Relaxed surfaces of BaNiAs2 (Cmcm)

Miller indices refer to the conventional cell with roughly a = 4.4 Å, b = 16.9 Å, c = 4.5 Å. A slab's termination, or an adsorbate's site, needn't be the most stable one. Unless it was free, the lattice is the bulk crystal's, which may come from another functional.

A (111) slab (16 As, 8 Ba and 8 Ni atoms), relaxed in r2SCAN with the first 14 atoms held:
32
Lattice="6.4342 0 0 1.6757 8.5224 0 0 0 28.4308" pbc="T T F"
As 3.988 0.593 11.991
Ba 0.771 1.569 12.178
Ni 3.988 2.988 12.451
Ni 7.205 4.928 12.823
Ba 3.988 6.347 13.096
As 7.205 7.323 13.283
As 5.529 3.644 14.213
As 2.312 3.666 14.218
As 2.312 8.51 15.148
Ba 3.853 0.963 15.335
Ni 0.636 2.382 15.608
Ni 3.853 4.322 15.98
Ba 7.071 5.741 16.252
As 3.853 6.717 16.44
As 5.717 4.753 8.477
As 0.939 1.186 8.897
Ba 4.056 2.117 8.88
Ni 0.783 3.403 9.575
Ni 4.148 5.602 9.939
Ba 7.417 6.983 9.907
As 4.171 7.988 10.02
As 2.47 4.245 11.001
As 5.657 4.252 11.147
As 2.184 3.059 17.284
As 5.371 3.066 17.43
As 5.346 7.844 18.411
Ba 0.425 0.327 18.524
Ni 3.693 1.708 18.491
Ni 7.059 3.907 18.856
As 6.903 6.124 19.533
Ba 3.785 5.193 19.551
As 2.124 2.557 19.954
